Relaxed surfaces of SnPbF8 (Cmmm)

Miller indices refer to the conventional cell with roughly a = 5.9 Å, b = 7.7 Å, c = 5.9 Å. A slab's termination, or an adsorbate's site, needn't be the most stable one. Unless it was free, the lattice is the bulk crystal's, which may come from another functional.

A (010) slab (24 F, 3 Pb and 3 Sn atoms), relaxed in r2SCAN+rVV10:
30
Lattice="5.8785 0 0 0 5.9206 0 0 0 26.0366" pbc="T T F"
F 2.939 0 7.242
F 0 2.96 7.287
F 1.43 1.532 9.146
F 4.449 1.532 9.146
F 1.43 4.388 9.146
F 4.449 4.388 9.146
Pb 2.939 0 9.186
Sn 0 2.96 9.167
F 0 0 11.119
F 2.939 0 11.145
F 0 2.96 11.066
F 2.939 2.96 11.057
Sn 0 0 13.018
F 1.43 1.426 13.018
F 4.448 1.426 13.018
Pb 2.939 2.96 13.018
F 1.43 4.494 13.018
F 4.448 4.494 13.018
F 0 0 14.918
F 2.939 0 14.892
F 0 2.96 14.971
F 2.939 2.96 14.979
Pb 2.939 0 16.851
F 1.43 1.532 16.891
F 4.449 1.532 16.891
Sn 0 2.96 16.87
F 1.43 4.388 16.891
F 4.449 4.388 16.891
F 0 2.96 18.749
F 2.939 0 18.795

A (010) slab (40 F, 5 Pb and 5 Sn atoms), relaxed in r2SCAN+rVV10 with the first 14 atoms held:
50
Lattice="5.8785 0 0 0 5.9206 0 0 0 33.7331" pbc="T T F"
F 0 0 14.917
F 2.939 0 14.906
F 0 2.96 14.967
F 2.939 2.96 14.978
Pb 2.939 0 16.867
F 1.432 1.536 16.867
F 4.446 1.536 16.867
Sn 0 2.96 16.867
F 1.432 4.385 16.867
F 4.446 4.385 16.867
F 0 0 18.816
F 2.939 0 18.827
F 0 2.96 18.766
F 2.939 2.96 18.755
F 2.939 0 7.242
F 0 2.96 7.287
F 1.43 1.532 9.146
F 4.449 1.532 9.146
F 1.43 4.388 9.146
F 4.449 4.388 9.146
Pb 2.939 0 9.186
Sn 0 2.96 9.167
F 0 0 11.119
F 2.939 0 11.145
F 0 2.96 11.066
F 2.939 2.96 11.057
Sn 0 0 13.018
F 1.43 1.426 13.018
F 4.448 1.426 13.018
Pb 2.939 2.96 13.018
F 1.43 4.494 13.018
F 4.448 4.494 13.018
Sn 0 0 20.715
F 1.43 1.426 20.715
F 4.448 1.426 20.715
Pb 2.939 2.96 20.715
F 1.43 4.494 20.715
F 4.448 4.494 20.715
F 0 0 22.614
F 2.939 0 22.588
F 0 2.96 22.667
F 2.939 2.96 22.676
Pb 2.939 0 24.547
F 1.43 1.532 24.587
F 4.449 1.532 24.587
Sn 0 2.96 24.566
F 1.43 4.388 24.587
F 4.449 4.388 24.587
F 0 2.96 26.446
F 2.939 0 26.492
